Relaxed structures from a DFT study of gaseous BMe2(NSi2H6); name: (disilylamino)dimethylborane

They can include metastable forms and fragments. An ion may have rearranged or come apart. Learned potentials proposed many of the starting structures.

The neutral form of BMe2(NSi2H6) (1 B, 2 C, 12 H, 1 N and 2 Si atoms, singlet), relaxed in ωB97X-D3(BJ):
18
pbc="F F F"
B 0.364 -0.658 -0.03
C 0.581 -1.403 -1.412
H 1.573 -1.121 -1.81
H -0.155 -1.176 -2.199
H 0.606 -2.497 -1.277
C 0.932 -1.332 1.287
H 1.832 -1.931 1.074
H 1.171 -0.642 2.112
H 0.175 -2.04 1.673
Si -0.845 1.365 -1.454
N -0.332 0.599 0.027
Si -0.648 1.335 1.577
H -1.985 0.646 -2.081
H -1.272 2.751 -1.139
H 0.271 1.424 -2.431
H -1.252 0.354 2.513
H -1.607 2.45 1.377
H 0.59 1.877 2.194

The cation of BMe2(NSi2H6) (1 B, 2 C, 12 H, 1 N and 2 Si atoms, charge +1, doublet), relaxed in ωB97X-D3(BJ):
18
pbc="F F F"
B 0.39 -0.705 -0.03
C -0.19 -1.824 -0.966
H 0.378 -1.747 -1.913
H -1.258 -1.732 -1.206
H 0.023 -2.822 -0.554
C 1.679 -0.866 0.853
H 2.398 -1.543 0.367
H 2.174 0.071 1.141
H 1.347 -1.373 1.78
Si -0.055 1.815 -1.271
N -0.313 0.565 0.024
Si -1.461 0.925 1.386
H -1.181 1.565 -2.196
H -0.149 3.107 -0.565
H 1.268 1.526 -1.854
H -1.896 -0.384 1.907
H -2.533 1.729 0.767
H -0.62 1.692 2.33

The anion of BMe2(NSi2H6) (1 B, 2 C, 12 H, 1 N and 2 Si atoms, charge -1, doublet), relaxed in ωB97X-D3(BJ):
18
pbc="F F F"
B 0.323 -0.575 -0.426
C 1.9 -0.277 -0.296
H 2.262 -0.45 0.745
H 2.509 -0.932 -0.947
H 2.158 0.769 -0.541
C -0.175 -2.105 -0.362
H 0.407 -2.771 -1.026
H -0.069 -2.514 0.669
H -1.241 -2.213 -0.631
Si -1.221 1.083 -1.211
N -0.621 0.453 0.256
Si -0.455 1.156 1.777
H -2.219 2.174 -0.819
H -2.066 0.166 -2.043
H -0.278 1.839 -2.103
H 0.778 1.995 1.974
H -0.388 0.138 2.877
H -1.603 2.061 2.106

The neutral form of BMe(NSi2H6) (1 B, 1 C, 9 H, 1 N and 2 Si atoms, doublet), relaxed in ωB97X-D3(BJ):
14
pbc="F F F"
B -0.321 -0.81 0.94
C -1.328 -1.853 0.337
H -1.1 -2.115 -0.712
H -2.338 -1.405 0.349
H -1.384 -2.784 0.919
Si -0.012 0.524 -1.438
N 0.308 0.252 0.265
Si 1.383 1.347 1.108
H -1.471 0.625 -1.684
H 0.545 -0.574 -2.267
H 0.645 1.803 -1.812
H 2.665 1.438 0.36
H 1.624 0.847 2.479
H 0.784 2.706 1.157

The cation of BMe(NSi2H6) (1 B, 1 C, 9 H, 1 N and 2 Si atoms, charge +1, singlet), relaxed in ωB97X-D3(BJ):
14
pbc="F F F"
B 0.464 0.122 0.829
C 1.21 0.294 2.126
H 2.051 -0.423 2.154
H 0.554 0.09 2.988
H 1.624 1.312 2.21
Si -1.618 0.996 -0.729
N -0.176 -0.036 -0.3
Si 0.333 -1.299 -1.514
H -1.864 1.82 0.471
H -1.203 1.781 -1.905
H -2.699 0.037 -1.019
H -0.785 -2.258 -1.577
H 0.537 -0.558 -2.772
H 1.573 -1.878 -0.96

The anion of BMe(NSi2H6) (1 B, 1 C, 9 H, 1 N and 2 Si atoms, charge -1, singlet), relaxed in ωB97X-D3(BJ):
14
pbc="F F F"
B -0.014 0.079 0.321
C -0.939 -1.223 0.566
H -0.453 -1.931 1.265
H -1.169 -1.768 -0.366
H -1.896 -0.939 1.043
Si 0.322 0.102 -2.456
N 0.456 0.572 -0.86
Si 0.557 1.091 2.029
H -0.299 1.162 -3.33
H -0.481 -1.14 -2.8
H 1.657 -0.166 -3.103
H 0.914 2.535 1.826
H 1.781 0.508 2.695
H -0.436 1.119 3.17
